Relaxed structures from a DFT study of CH adsorbed on Al-terminated θ-CuAl2(001)

They can include metastable forms and reference structures, such as a clean host or a free molecule. Learned potentials proposed many of the starting structures, and made any amorphous part.

A slab (Al64CCu24H), relaxed in rev-vdW-DF2 with the first 48 atoms held:
90
Lattice="12.0884 0 0 0 12.0884 0 0 0 22.5" pbc="T T F"
Al 3.979 0.957 6
Al 10.023 0.957 6
Al 0.957 2.065 6
Al 7.001 2.065 6
Al 5.088 3.979 6
Al 11.132 3.979 6
Al 2.065 5.088 6
Al 8.11 5.088 6
Al 3.979 7.001 6
Al 10.023 7.001 6
Al 0.957 8.11 6
Al 7.001 8.11 6
Al 5.088 10.023 6
Al 11.132 10.023 6
Al 2.065 11.132 6
Al 8.11 11.132 6
Cu 0 0 7.218
Cu 6.044 0 7.218
Cu 3.022 3.022 7.218
Cu 9.066 3.022 7.218
Cu 0 6.044 7.218
Cu 6.044 6.044 7.218
Cu 3.022 9.066 7.218
Cu 9.066 9.066 7.218
Al 2.065 0.957 8.435
Al 8.11 0.957 8.435
Al 5.088 2.065 8.435
Al 11.132 2.065 8.435
Al 0.957 3.979 8.435
Al 7.001 3.979 8.435
Al 3.979 5.088 8.435
Al 10.023 5.088 8.435
Al 2.065 7.001 8.435
Al 8.11 7.001 8.435
Al 5.088 8.11 8.435
Al 11.132 8.11 8.435
Al 0.957 10.023 8.435
Al 7.001 10.023 8.435
Al 3.979 11.132 8.435
Al 10.023 11.132 8.435
Cu 0 0 9.653
Cu 6.044 0 9.653
Cu 3.022 3.022 9.653
Cu 9.066 3.022 9.653
Cu 0 6.044 9.653
Cu 6.044 6.044 9.653
Cu 3.022 9.066 9.653
Cu 9.066 9.066 9.653
Al 10 0.936 10.799
Al 0.945 2.095 10.819
Al 7 2.085 10.781
Al 5.107 3.978 10.781
Al 11.12 3.999 10.823
Al 2.066 5.086 10.827
Al 3.959 6.978 10.799
Al 9.992 6.97 10.846
Al 0.95 8.117 10.826
Al 7.022 8.098 10.822
Al 5.117 10.011 10.818
Al 11.139 10.016 10.826
Al 8.108 11.132 10.827
Al 2.093 11.159 10.8
Al 4 0.978 10.88
Al 8.097 5.075 10.871
Cu 12.081 0.015 12.115
Cu 9.063 3.022 12.082
Cu 6.043 6.042 12.081
Cu 3.038 9.059 12.115
Cu 6.043 0.055 12.158
Cu 3.077 3.02 12.158
Cu 12.069 6.052 12.154
Cu 9.074 9.047 12.153
Al 2.09 0.922 13.101
Al 8.133 0.98 13.125
Al 11.139 2.095 13.093
Al 5.421 2.398 13.072
Al 0.941 3.936 13.114
Al 4.002 5.109 13.125
Al 2.124 6.952 13.098
Al 5.117 8.117 13.093
Al 11.221 8.199 13.088
Al 0.98 10.046 13.116
Al 6.959 10.007 13.114
Al 3.946 11.155 13.102
Al 9.975 11.19 13.098
Al 10.12 4.995 13.241
Al 8.008 7.105 13.246
Al 7.322 4.302 13.508
C 8.608 5.592 14.37
H 8.76 5.739 15.45

A slab (Al64CCu24H), relaxed in rev-vdW-DF2 with the first 48 atoms held:
90
Lattice="12.0884 0 0 0 12.0884 0 0 0 22.5" pbc="T T F"
Al 3.979 0.957 6
Al 10.023 0.957 6
Al 0.957 2.065 6
Al 7.001 2.065 6
Al 5.088 3.979 6
Al 11.132 3.979 6
Al 2.065 5.088 6
Al 8.11 5.088 6
Al 3.979 7.001 6
Al 10.023 7.001 6
Al 0.957 8.11 6
Al 7.001 8.11 6
Al 5.088 10.023 6
Al 11.132 10.023 6
Al 2.065 11.132 6
Al 8.11 11.132 6
Cu 0 0 7.218
Cu 6.044 0 7.218
Cu 3.022 3.022 7.218
Cu 9.066 3.022 7.218
Cu 0 6.044 7.218
Cu 6.044 6.044 7.218
Cu 3.022 9.066 7.218
Cu 9.066 9.066 7.218
Al 2.065 0.957 8.435
Al 8.11 0.957 8.435
Al 5.088 2.065 8.435
Al 11.132 2.065 8.435
Al 0.957 3.979 8.435
Al 7.001 3.979 8.435
Al 3.979 5.088 8.435
Al 10.023 5.088 8.435
Al 2.065 7.001 8.435
Al 8.11 7.001 8.435
Al 5.088 8.11 8.435
Al 11.132 8.11 8.435
Al 0.957 10.023 8.435
Al 7.001 10.023 8.435
Al 3.979 11.132 8.435
Al 10.023 11.132 8.435
Cu 0 0 9.653
Cu 6.044 0 9.653
Cu 3.022 3.022 9.653
Cu 9.066 3.022 9.653
Cu 0 6.044 9.653
Cu 6.044 6.044 9.653
Cu 3.022 9.066 9.653
Cu 9.066 9.066 9.653
Al 10.014 0.9 10.803
Al 0.965 2.075 10.81
Al 6.948 2.082 10.763
Al 5.09 3.989 10.799
Al 11.149 3.982 10.815
Al 2.069 5.073 10.83
Al 8.133 5.1 10.813
Al 3.967 6.978 10.812
Al 10.023 7 10.807
Al 0.925 8.127 10.825
Al 7.013 8.09 10.84
Al 5.092 9.983 10.818
Al 11.122 10.035 10.835
Al 2.059 11.15 10.819
Al 8.097 11.106 10.801
Al 3.969 0.968 10.855
Cu 9.018 2.891 11.975
Cu 12.076 6.019 12.144
Cu 2.996 9.052 12.122
Cu 9.062 9.073 12.137
Cu 5.97 12.065 12.112
Cu 12.045 0.065 12.164
Cu 3.075 3.021 12.163
Cu 6.107 5.991 12.165
Al 8.037 0.818 13.07
Al 2.065 0.955 13.133
Al 5.321 2.269 13.056
Al 0.955 3.901 13.102
Al 3.966 5.141 13.108
Al 2.09 6.957 13.097
Al 8.217 6.961 13.09
Al 5.099 8.091 13.114
Al 11.127 8.118 13.145
Al 0.883 10.006 13.099
Al 6.931 9.973 13.104
Al 3.883 11.157 13.095
Al 9.977 11.174 13.128
Al 11.044 2.214 13.225
Al 7.302 4.043 13.357
Al 10.118 5.16 13.372
C 9.302 3.434 13.89
H 9.132 2.917 14.85
